Relaxed structures from a DFT study of 4H-SiC (P63mc) with Sn on 6.25% of the Si sites (3.0×10²¹ cm⁻³); periodic array of neutral dopants, site beside 4 C (hexagonal), at the undoped r2SCAN lattice

They can include metastable forms, forms that only their symmetry keeps from distorting, and reference structures, such as a clean host or a free molecule. Many lattices were held, and may come from another functional.

A doped cell (SnSi15C16), relaxed in r2SCAN on the undoped crystal's lattice:
{"group": "P3m1", "cell": {"a": 6.156, "c": 10.077}, "sites": [["C", "1a", 0, 0, 0.1879], ["C", "1a", 0, 0, 0.6866], ["C", "1b", "1/3", "2/3", 0.9337], ["C", "1c", "2/3", "1/3", 0.4588], ["C", "3d", 0.0022, 0.5011, 0.6899], ["C", "3d", 0.0261, 0.5131, 0.18], ["C", "3d", 0.1672, 0.3343, 0.4376], ["C", "3d", 0.333, 0.1665, 0.9379], ["Si", "1a", 0, 0, 0.0002], ["Si", "1a", 0, 0, 0.499], ["Si", "1b", "1/3", "2/3", 0.7509], ["Si", "3d", 0.0033, 0.5017, 0.5046], ["Si", "3d", 0.0043, 0.5021, 0.9966], ["Si", "3d", 0.1683, 0.3366, 0.2484], ["Si", "3d", 0.3327, 0.1663, 0.7504], ["Sn", "1c", "2/3", "1/3", 0.2522]]}

A doped cell (SnSi15C16), relaxed in r2SCAN on the undoped crystal's lattice:
{"group": "P3m1", "cell": {"a": 6.156, "c": 10.077}, "sites": [["C", "1a", 0, 0, 0.209], ["C", "1a", 0, 0, 0.6883], ["C", "1b", "1/3", "2/3", 0.9371], ["C", "1c", "2/3", "1/3", 0.4379], ["C", "3d", 0.0001, 0.5001, 0.187], ["C", "3d", 0.0007, 0.5004, 0.6854], ["C", "3d", 0.1679, 0.3357, 0.4405], ["C", "3d", 0.3592, 0.1796, 0.931], ["Si", "1a", 0, 0, 0.5003], ["Si", "1b", "1/3", "2/3", 0.7485], ["Si", "1c", "2/3", "1/3", 0.25], ["Si", "3d", 0.0005, 0.5003, 0.5004], ["Si", "3d", 0.1684, 0.3367, 0.2546], ["Si", "3d", 0.3373, 0.1687, 0.747], ["Si", "3d", 0.501, 0.0019, 0.9982], ["Sn", "1a", 0, 0, 0.003]]}
